Relaxed structures: amorphous Si0.5Y0.5O1.07N0.46 on 4H-SiC

The learned potential PET-MAD made the insulator by melting and quenching. DFT then relaxed each cell, the stacks only partly.

A periodic stack with two interfaces, and hydrogen caps where the channel is cut (C120H24N23O51Si141Y21), relaxed in r2SCAN:
380
Lattice="9.2284 5.328 0 -9.2284 5.328 0 0 0 46.0592" pbc="T T T"
Si -4.587 2.676 0.111
Si -6.151 5.338 0.147
Si -3.031 5.324 0.109
Si 6.143 5.337 0.097
Si -1.529 7.976 0.059
Si 1.561 7.986 0.057
C 1.558 4.431 0.429
C 0.008 1.761 0.554
C -1.496 4.404 0.582
C 4.611 4.421 0.607
C 0.02 7.084 0.603
C 3.094 7.093 0.631
C -1.523 9.763 0.586
C -3.053 1.776 0.688
C 3.091 1.797 0.655
C -4.594 4.456 0.66
C -3.063 7.103 0.682
C 1.557 9.745 0.688
Si 1.537 4.437 2.446
Si -3.064 1.779 2.54
Si -0.002 1.776 2.473
Si 3.076 1.788 2.527
Si -4.609 4.443 2.548
Si -1.521 4.427 2.486
Si 4.606 4.434 2.508
Si -3.076 7.106 2.541
Si 0.002 7.091 2.503
Si 3.079 7.095 2.522
Si -1.531 9.768 2.511
Si 1.537 9.763 2.545
C -1.538 0.888 3.142
C 1.538 0.888 3.142
C -6.152 3.552 3.142
C -3.076 3.552 3.142
C 0 3.552 3.142
C 3.076 3.552 3.142
C 6.152 3.552 3.142
C -4.614 6.216 3.142
C -1.538 6.216 3.142
C 1.538 6.216 3.142
C 4.614 6.216 3.142
C 0 8.88 3.142
Si -1.538 0.888 5.036
Si 1.538 0.888 5.036
Si -6.152 3.552 5.036
Si -3.076 3.552 5.036
Si 0 3.552 5.036
Si 3.076 3.552 5.036
Si 6.152 3.552 5.036
Si -4.614 6.216 5.036
Si -1.538 6.216 5.036
Si 1.538 6.216 5.036
Si 4.614 6.216 5.036
Si 0 8.88 5.036
C -3.076 1.776 5.666
C 0 1.776 5.666
C 3.076 1.776 5.666
C -7.69 4.44 5.666
C -4.614 4.44 5.666
C -1.538 4.44 5.666
C 1.538 4.44 5.666
C 4.614 4.44 5.666
C 7.69 4.44 5.666
C -3.076 7.104 5.666
C 0 7.104 5.666
C 3.076 7.104 5.666
Si -3.076 1.776 7.554
Si 0 1.776 7.554
Si 3.076 1.776 7.554
Si -7.69 4.44 7.554
Si -4.614 4.44 7.554
Si -1.538 4.44 7.554
Si 1.538 4.44 7.554
Si 4.614 4.44 7.554
Si 7.69 4.44 7.554
Si -3.076 7.104 7.554
Si 0 7.104 7.554
Si 3.076 7.104 7.554
C 0 0 8.178
C -4.614 2.664 8.178
C -1.538 2.664 8.178
C 1.538 2.664 8.178
C 4.614 2.664 8.178
C -6.152 5.328 8.178
C -3.076 5.328 8.178
C 0 5.328 8.178
C 3.076 5.328 8.178
C 6.152 5.328 8.178
C -1.538 7.992 8.178
C 1.538 7.992 8.178
Si 0 0 10.071
Si -4.614 2.664 10.071
Si -1.538 2.664 10.071
Si 1.538 2.664 10.071
Si 4.614 2.664 10.071
Si -6.152 5.328 10.071
Si -3.076 5.328 10.071
Si 0 5.328 10.071
Si 3.076 5.328 10.071
Si 6.152 5.328 10.071
Si -1.538 7.992 10.071
Si 1.538 7.992 10.071
C -3.076 1.776 10.702
C 0 1.776 10.702
C 3.076 1.776 10.702
C -7.69 4.44 10.702
C -4.614 4.44 10.702
C -1.538 4.44 10.702
C 1.538 4.44 10.702
C 4.614 4.44 10.702
C 7.69 4.44 10.702
C -3.076 7.104 10.702
C 0 7.104 10.702
C 3.076 7.104 10.702
H -3.076 1.776 11.772
H 0 1.776 11.772
H 3.076 1.776 11.772
H -7.69 4.44 11.772
H -4.614 4.44 11.772
H -1.538 4.44 11.772
H 1.538 4.44 11.772
H 4.614 4.44 11.772
H 7.69 4.44 11.772
H -3.076 7.104 11.772
H 0 7.104 11.772
H 3.076 7.104 11.772
H -3.076 1.776 15.632
H 0 1.776 15.632
H 3.076 1.776 15.632
H -7.69 4.44 15.632
H -4.614 4.44 15.632
H -1.538 4.44 15.632
H 1.538 4.44 15.632
H 4.614 4.44 15.632
H 7.69 4.44 15.632
H -3.076 7.104 15.632
H 0 7.104 15.632
H 3.076 7.104 15.632
C -3.076 1.776 16.702
C 0 1.776 16.702
C 3.076 1.776 16.702
C -7.69 4.44 16.702
C -4.614 4.44 16.702
C -1.538 4.44 16.702
C 1.538 4.44 16.702
C 4.614 4.44 16.702
C 7.69 4.44 16.702
C -3.076 7.104 16.702
C 0 7.104 16.702
C 3.076 7.104 16.702
Si 0 0 17.333
Si -4.614 2.664 17.333
Si -1.538 2.664 17.333
Si 1.538 2.664 17.333
Si 4.614 2.664 17.333
Si -6.152 5.328 17.333
Si -3.076 5.328 17.333
Si 0 5.328 17.333
Si 3.076 5.328 17.333
Si 6.152 5.328 17.333
Si -1.538 7.992 17.333
Si 1.538 7.992 17.333
C 0 0 19.227
C -4.614 2.664 19.227
C -1.538 2.664 19.227
C 1.538 2.664 19.227
C 4.614 2.664 19.227
C -6.152 5.328 19.227
C -3.076 5.328 19.227
C 0 5.328 19.227
C 3.076 5.328 19.227
C 6.152 5.328 19.227
C -1.538 7.992 19.227
C 1.538 7.992 19.227
Si -3.076 1.776 19.85
Si 0 1.776 19.85
Si 3.076 1.776 19.85
Si -7.69 4.44 19.85
Si -4.614 4.44 19.85
Si -1.538 4.44 19.85
Si 1.538 4.44 19.85
Si 4.614 4.44 19.85
Si 7.69 4.44 19.85
Si -3.076 7.104 19.85
Si 0 7.104 19.85
Si 3.076 7.104 19.85
C -3.076 1.776 21.738
C 0 1.776 21.738
C 3.076 1.776 21.738
C -7.69 4.44 21.738
C -4.614 4.44 21.738
C -1.538 4.44 21.738
C 1.538 4.44 21.738
C 4.614 4.44 21.738
C 7.69 4.44 21.738
C -3.076 7.104 21.738
C 0 7.104 21.738
C 3.076 7.104 21.738
Si -1.538 0.888 22.369
Si 1.538 0.888 22.369
Si -6.152 3.552 22.369
Si -3.076 3.552 22.369
Si 0 3.552 22.369
Si 3.076 3.552 22.369
Si 6.152 3.552 22.369
Si -4.614 6.216 22.369
Si -1.538 6.216 22.369
Si 1.538 6.216 22.369
Si 4.614 6.216 22.369
Si 0 8.88 22.369
C -1.538 0.888 24.262
C 1.538 0.888 24.262
C -6.152 3.552 24.262
C -3.076 3.552 24.262
C 0 3.552 24.262
C 3.076 3.552 24.262
C 6.152 3.552 24.262
C -4.614 6.216 24.262
C -1.538 6.216 24.262
C 1.538 6.216 24.262
C 4.614 6.216 24.262
C 0 8.88 24.262
Si -6.155 7.095 24.832
Si -0.018 1.776 24.879
Si -4.624 4.436 24.879
Si -1.54 4.449 24.905
Si 4.62 4.443 24.887
Si 1.529 4.456 24.88
Si -3.063 7.106 24.878
Si -0.008 7.103 24.946
Si 3.076 7.103 24.907
Si 6.147 7.094 24.903
Si -1.53 9.766 24.95
Si 1.536 9.764 24.922
C 3.042 1.761 26.735
C -4.639 4.448 26.744
C 4.604 4.428 26.75
C -3.079 7.105 26.745
C -7.693 4.456 26.817
C -1.559 4.456 26.787
C 1.507 4.473 26.793
C 7.7 4.457 26.85
C -0.024 7.106 26.848
C 3.062 7.101 26.781
C 6.126 7.077 26.791
C -0.047 1.799 26.854
Si 1.516 2.695 27.051
Si 4.606 2.659 27.251
Si -1.625 2.701 27.395
Si -6.162 5.315 27.41
Si -3.1 5.342 27.354
Si 1.53 7.998 27.438
Si 4.585 7.986 27.364
Si 3.088 5.32 27.47
Si 6.12 5.285 27.482
Si -1.565 8.008 27.503
Si -9.197 5.342 27.601
Si -0.049 5.342 27.597
O -4.715 7.714 28.878
O -4.492 2.805 29
O 1.624 8.049 29.046
O -1.858 2.878 29.07
O 6.016 5.141 29.1
N 3.084 5.226 29.114
N -3.268 5.281 29.116
O -5.965 5.469 29.113
O -1.737 8.006 29.12
N 0.177 0.156 29.268
N -0.092 5.261 29.294
Si -3.259 3.608 29.69
Si -4.589 6.262 29.747
Y 7.706 4.712 30.425
Y 1.711 6.297 30.403
Y 0.113 3.277 30.472
Y 4.132 3.918 30.485
Y 1.703 9.609 30.734
Y -1.67 6.465 30.87
O -3.287 3.646 31.259
N -4.341 6.835 31.26
O 2.022 4.101 31.439
N -0.278 8.286 31.439
O 2.739 7.845 31.63
O -1.071 1.581 31.71
O 5.72 4.24 31.981
O -0.677 4.538 32.004
O -8.102 5.615 32.382
Si -0.205 0.933 33.009
Y -2.16 3.164 33.021
O 5.69 6.622 33.119
Si -0.585 8.376 33.11
Si 6.211 5.112 33.252
Y -4.288 7.376 33.435
N 7.94 4.837 33.468
N -1.898 7.27 33.481
Y 3.657 7.6 33.47
Y 1.168 4.215 33.589
N -0.079 2.223 34.133
O -5.536 5.669 34.108
O 0.727 8.145 34.1
O -3.958 3.553 34.395
N 3.112 3.159 34.46
O 5.459 4.47 34.608
N 2.791 5.897 34.65
Si -1.705 6.432 35.015
Si 3.754 4.568 35.108
Si -4.555 4.875 35.139
N -0.439 5.229 35.06
Y 2.105 1.411 35.57
N -3.258 5.907 35.573
Y 0.985 6.877 35.847
Y 7.587 4.578 35.937
O -1.159 7.619 36.059
Y -0.975 3.249 36.296
O -8.78 5.31 36.396
O 6.903 6.661 36.374
N -5.531 4.621 36.515
O 4.097 4.639 36.772
O 0.938 2.741 36.948
O -5.625 7.351 37.253
O 3.361 7.494 37.664
Si -6.119 3.743 37.815
Y -4.005 5.934 37.788
Si 4.067 3.435 37.896
Y 5.464 6.895 37.915
Si 0.315 10.31 37.974
O -3.557 8.397 38.219
O 1.474 9.132 38.248
N -1.194 9.713 38.209
O -0.456 4.598 38.307
O -2.714 3.488 38.355
Y 0.989 3.108 39.05
O 0.806 0.799 39.081
Si 6.693 4.097 39.115
O -5.537 4.524 39.172
N 3.175 3.768 39.273
Si -1.735 4.424 39.321
O 5.814 5.401 39.411
N -2.635 5.816 39.636
Y -7.28 4.891 40.426
O -2.288 8.51 40.479
O -1.011 3.654 40.625
Si -2.93 6.997 40.74
Si 3.399 3.322 40.869
N -4.581 7.494 41.248
O 1.849 3.096 41.377
O 3.913 4.563 41.945
N 0.586 8.943 42.037
O 2.388 6.825 42.207
O 0.458 1.016 42.263
O -6.532 5.643 42.325
N -2.402 6.64 42.328
O 7.425 5.08 42.403
Y -0.073 3.265 42.539
O 5.067 6.708 42.534
Y 5.954 3.663 42.749
Si 3.639 5.922 42.777
Si -0.297 10.266 42.765
Si 1.343 7.816 42.929
Y -4.565 6.044 43.061
Si -7.546 6.083 43.595
Si -1.625 6.293 43.735
Si 6 7.058 43.851
N -0.209 5.434 44.106
N -1.747 2.482 44.171
O 1.576 2.32 44.291
N -8.878 5.167 44.342
O 3.249 5.485 44.304
O -4.509 7.893 44.395
O -4.424 2.671 44.549
O -2.919 5.467 44.52
O 6 5.5 44.518
O -1.592 7.839 44.458
O 1.64 7.931 44.474
O -6.219 5.473 44.583
Si -1.551 2.626 45.909
Si -0.007 5.328 45.861
Si 1.561 2.603 45.977
Si 3.126 5.349 45.956
Si -4.587 7.967 46.036
Si 0.051 10.614 46.014

A periodic stack with two interfaces, and hydrogen caps where the channel is cut (C120H24N23O51Si141Y21), relaxed in r2SCAN:
380
Lattice="9.2284 5.328 0 -9.2284 5.328 0 0 0 45.4642" pbc="T T T"
Si 0.002 5.306 0.043
Si 1.574 7.979 0.025
Si -6.16 5.279 0.083
Si 1.532 2.674 0.419
C -3.049 7.107 0.535
C -1.494 9.748 0.526
C -3.049 1.781 0.646
C -0.006 1.755 0.568
C -4.586 4.445 0.604
C -1.527 4.432 0.646
C 4.647 4.449 0.598
C -6.132 7.109 0.602
C 3.099 7.084 0.635
C 1.523 9.763 0.641
C 1.55 4.449 0.672
C 0.024 7.084 0.655
Si -3.077 1.78 2.502
Si -0.012 1.764 2.531
Si -4.603 4.434 2.49
Si -1.546 4.44 2.507
Si 4.63 4.446 2.479
Si -3.066 7.109 2.461
Si -0.002 7.103 2.518
Si 3.089 7.1 2.5
Si -1.527 9.757 2.456
Si 1.526 9.759 2.505
Si 1.54 4.452 2.568
Si -6.142 7.106 2.55
C -1.538 0.888 3.142
C 1.538 0.888 3.142
C -6.152 3.552 3.142
C -3.076 3.552 3.142
C 0 3.552 3.142
C 3.076 3.552 3.142
C 6.152 3.552 3.142
C -4.614 6.216 3.142
C -1.538 6.216 3.142
C 1.538 6.216 3.142
C 4.614 6.216 3.142
C 0 8.88 3.142
Si -1.538 0.888 5.036
Si 1.538 0.888 5.036
Si -6.152 3.552 5.036
Si -3.076 3.552 5.036
Si 0 3.552 5.036
Si 3.076 3.552 5.036
Si 6.152 3.552 5.036
Si -4.614 6.216 5.036
Si -1.538 6.216 5.036
Si 1.538 6.216 5.036
Si 4.614 6.216 5.036
Si 0 8.88 5.036
C -3.076 1.776 5.666
C 0 1.776 5.666
C 3.076 1.776 5.666
C -7.69 4.44 5.666
C -4.614 4.44 5.666
C -1.538 4.44 5.666
C 1.538 4.44 5.666
C 4.614 4.44 5.666
C 7.69 4.44 5.666
C -3.076 7.104 5.666
C 0 7.104 5.666
C 3.076 7.104 5.666
Si -3.076 1.776 7.554
Si 0 1.776 7.554
Si 3.076 1.776 7.554
Si -7.69 4.44 7.554
Si -4.614 4.44 7.554
Si -1.538 4.44 7.554
Si 1.538 4.44 7.554
Si 4.614 4.44 7.554
Si 7.69 4.44 7.554
Si -3.076 7.104 7.554
Si 0 7.104 7.554
Si 3.076 7.104 7.554
C 0 0 8.178
C -4.614 2.664 8.178
C -1.538 2.664 8.178
C 1.538 2.664 8.178
C 4.614 2.664 8.178
C -6.152 5.328 8.178
C -3.076 5.328 8.178
C 0 5.328 8.178
C 3.076 5.328 8.178
C 6.152 5.328 8.178
C -1.538 7.992 8.178
C 1.538 7.992 8.178
Si 0 0 10.071
Si -4.614 2.664 10.071
Si -1.538 2.664 10.071
Si 1.538 2.664 10.071
Si 4.614 2.664 10.071
Si -6.152 5.328 10.071
Si -3.076 5.328 10.071
Si 0 5.328 10.071
Si 3.076 5.328 10.071
Si 6.152 5.328 10.071
Si -1.538 7.992 10.071
Si 1.538 7.992 10.071
C -3.076 1.776 10.702
C 0 1.776 10.702
C 3.076 1.776 10.702
C -7.69 4.44 10.702
C -4.614 4.44 10.702
C -1.538 4.44 10.702
C 1.538 4.44 10.702
C 4.614 4.44 10.702
C 7.69 4.44 10.702
C -3.076 7.104 10.702
C 0 7.104 10.702
C 3.076 7.104 10.702
H -3.076 1.776 11.772
H 0 1.776 11.772
H 3.076 1.776 11.772
H -7.69 4.44 11.772
H -4.614 4.44 11.772
H -1.538 4.44 11.772
H 1.538 4.44 11.772
H 4.614 4.44 11.772
H 7.69 4.44 11.772
H -3.076 7.104 11.772
H 0 7.104 11.772
H 3.076 7.104 11.772
H -3.076 1.776 15.632
H 0 1.776 15.632
H 3.076 1.776 15.632
H -7.69 4.44 15.632
H -4.614 4.44 15.632
H -1.538 4.44 15.632
H 1.538 4.44 15.632
H 4.614 4.44 15.632
H 7.69 4.44 15.632
H -3.076 7.104 15.632
H 0 7.104 15.632
H 3.076 7.104 15.632
C -3.076 1.776 16.702
C 0 1.776 16.702
C 3.076 1.776 16.702
C -7.69 4.44 16.702
C -4.614 4.44 16.702
C -1.538 4.44 16.702
C 1.538 4.44 16.702
C 4.614 4.44 16.702
C 7.69 4.44 16.702
C -3.076 7.104 16.702
C 0 7.104 16.702
C 3.076 7.104 16.702
Si 0 0 17.333
Si -4.614 2.664 17.333
Si -1.538 2.664 17.333
Si 1.538 2.664 17.333
Si 4.614 2.664 17.333
Si -6.152 5.328 17.333
Si -3.076 5.328 17.333
Si 0 5.328 17.333
Si 3.076 5.328 17.333
Si 6.152 5.328 17.333
Si -1.538 7.992 17.333
Si 1.538 7.992 17.333
C 0 0 19.227
C -4.614 2.664 19.227
C -1.538 2.664 19.227
C 1.538 2.664 19.227
C 4.614 2.664 19.227
C -6.152 5.328 19.227
C -3.076 5.328 19.227
C 0 5.328 19.227
C 3.076 5.328 19.227
C 6.152 5.328 19.227
C -1.538 7.992 19.227
C 1.538 7.992 19.227
Si -3.076 1.776 19.85
Si 0 1.776 19.85
Si 3.076 1.776 19.85
Si -7.69 4.44 19.85
Si -4.614 4.44 19.85
Si -1.538 4.44 19.85
Si 1.538 4.44 19.85
Si 4.614 4.44 19.85
Si 7.69 4.44 19.85
Si -3.076 7.104 19.85
Si 0 7.104 19.85
Si 3.076 7.104 19.85
C -3.076 1.776 21.738
C 0 1.776 21.738
C 3.076 1.776 21.738
C -7.69 4.44 21.738
C -4.614 4.44 21.738
C -1.538 4.44 21.738
C 1.538 4.44 21.738
C 4.614 4.44 21.738
C 7.69 4.44 21.738
C -3.076 7.104 21.738
C 0 7.104 21.738
C 3.076 7.104 21.738
Si -1.538 0.888 22.369
Si 1.538 0.888 22.369
Si -6.152 3.552 22.369
Si -3.076 3.552 22.369
Si 0 3.552 22.369
Si 3.076 3.552 22.369
Si 6.152 3.552 22.369
Si -4.614 6.216 22.369
Si -1.538 6.216 22.369
Si 1.538 6.216 22.369
Si 4.614 6.216 22.369
Si 0 8.88 22.369
C -1.538 0.888 24.262
C 1.538 0.888 24.262
C -6.152 3.552 24.262
C -3.076 3.552 24.262
C 0 3.552 24.262
C 3.076 3.552 24.262
C 6.152 3.552 24.262
C -4.614 6.216 24.262
C -1.538 6.216 24.262
C 1.538 6.216 24.262
C 4.614 6.216 24.262
C 0 8.88 24.262
Si -3.079 7.1 24.847
Si -0.016 1.785 24.888
Si -4.615 4.437 24.914
Si -1.545 4.436 24.933
Si 1.531 4.439 24.887
Si 4.619 4.445 24.867
Si 7.683 4.448 24.889
Si -6.151 7.1 24.868
Si 0.002 7.094 24.893
Si 3.082 7.101 24.908
Si 1.538 9.766 24.859
Si -3.084 1.781 24.963
C 4.615 4.442 26.729
C -3.092 7.108 26.711
C 1.522 9.768 26.712
C -0.042 1.793 26.777
C 3.071 1.776 26.772
C 1.517 4.429 26.776
C -4.63 4.454 26.826
C 7.666 4.455 26.808
C -0.009 7.084 26.799
C 3.068 7.088 26.802
C -1.567 4.447 26.855
C 6.123 7.118 26.924
Si -0.007 0.004 27.298
Si 1.517 2.655 27.318
Si 4.611 2.679 27.276
Si -1.546 7.984 27.29
Si -6.186 5.326 27.398
Si 3.065 5.293 27.356
Si -3.101 5.361 27.414
Si 1.522 7.987 27.358
Si -0.006 5.304 27.509
Si 6.102 5.327 27.531
Si -1.569 2.687 27.589
Si 4.56 8.019 27.58
O -1.73 7.931 28.942
O 0.086 0.082 28.991
O 1.517 2.399 28.984
O 3.189 4.996 28.968
O -4.441 8.053 29.013
O 1.592 8.137 28.98
O 0.088 5.182 29.101
N -6.447 5.278 29.142
O -3.157 5.702 29.078
O -1.515 2.738 29.23
N -4.893 2.911 29.266
N 5.961 5.136 29.251
Si -3.061 7.22 29.648
Si 1.447 0.869 29.656
Si 2.859 8.923 29.719
Si 4.499 4.465 29.786
Y -1.405 9.746 30.483
Y 0.289 3.652 30.605
Y -3.294 2.998 31.032
O 0.99 1.2 31.134
O -2.869 7.724 31.122
O 4.078 4.152 31.256
O 2.336 8.985 31.259
O -0.182 8.428 31.771
O 1.801 6.431 31.931
O -1.335 3.481 32.089
O -4.142 4.668 32.091
Si 1.349 7.923 32.127
O 7.642 5.492 32.344
N 5.157 6.81 32.543
O 1.026 3.961 32.786
Y 3.082 5.054 33.002
Y -8.247 5.352 33.057
Y -2.147 7.638 33.231
Si 6.372 5.8 33.334
Si -0.506 4.124 33.402
Si -4.657 5.106 33.538
O -0.997 5.691 33.529
O -6.132 5.879 33.615
O 1.514 8.568 33.62
O 5.783 4.33 33.831
Si 4.744 7.417 34.137
O -3.674 6.251 34.301
N -4.796 3.735 34.611
O -0.019 0.591 34.737
N 3.537 6.411 34.771
N 6.321 6.833 34.782
N -0.713 3.532 34.997
O -1.086 7.891 35.069
Y -5.779 6.954 35.576
Y 1.921 7.692 35.597
O 3.094 3.705 35.71
Y -1.655 5.62 35.745
Si -1.906 2.537 35.779
Y 4.92 4.97 36.086
Si 0.199 0.51 36.349
Si -4.498 3.957 36.356
O 0.802 5.996 36.443
N -2.86 3.743 36.594
Si -1.084 8.575 36.567
N 1.656 1.251 36.817
O 6.764 4.043 36.824
N 0.363 9.496 36.829
Y 1.014 3.564 36.879
O -4.957 5.432 36.878
N -1.127 1.531 37
O 3.528 8.394 37.143
N -1.294 7.206 37.591
O 5.467 6.158 37.843
Si 0.12 6.343 37.973
Y -6.887 4.815 38.171
Si 7.034 6.511 38.343
N -0.235 4.786 38.501
O 4.566 3.477 38.705
O 1.991 3.541 38.823
N 1.207 7.098 39.036
O -2.608 2.488 39.211
Y -2.549 8.566 39.174
O 7.583 5.414 39.381
O -5.974 6.572 39.379
Y 4.377 7.328 39.371
Si 3.3 2.916 39.477
Y -2.163 4.531 39.464
O -4.802 4.247 39.629
N -3.233 6.465 40.13
Si -4.734 5.777 40.195
Y 1.276 5.038 40.342
Si 0.739 8.03 40.369
O -0.7 8.701 40.541
O 1.905 9.135 40.621
O 3.292 6.06 40.722
O 3.02 3.251 41.092
O 6.109 3.832 41.369
O -1.096 4.458 41.464
O 0.559 6.86 41.611
O 5.994 6.862 41.58
O -5.296 5.789 41.725
Y 7.744 5.157 41.782
Y 4.424 4.953 42.274
Y -3.108 7.124 42.338
Y -6.125 3.651 42.541
Y 2.741 1.867 42.864
Si -1.43 4.443 43.07
Si -3.104 1.895 43.169
Si 0.284 6.958 43.234
O 0.057 0.13 43.638
N -2.801 5.291 43.638
N 4.526 2.699 43.658
N -1.64 2.797 43.675
N 6.269 5.582 43.713
O -1.197 7.791 43.685
N 4.688 7.931 43.726
O 2.934 5.12 43.836
N -0.034 5.327 43.767
N 1.521 7.91 43.8
O -6.297 5.299 43.937
Si 4.654 2.707 45.349
Si -9.193 5.311 45.259
Si -3.037 5.316 45.328
Si -1.548 2.686 45.432
Si 3.098 5.311 45.416
Si 6.196 5.349 45.394
Si -1.469 7.962 45.404
Si 4.626 7.977 45.433
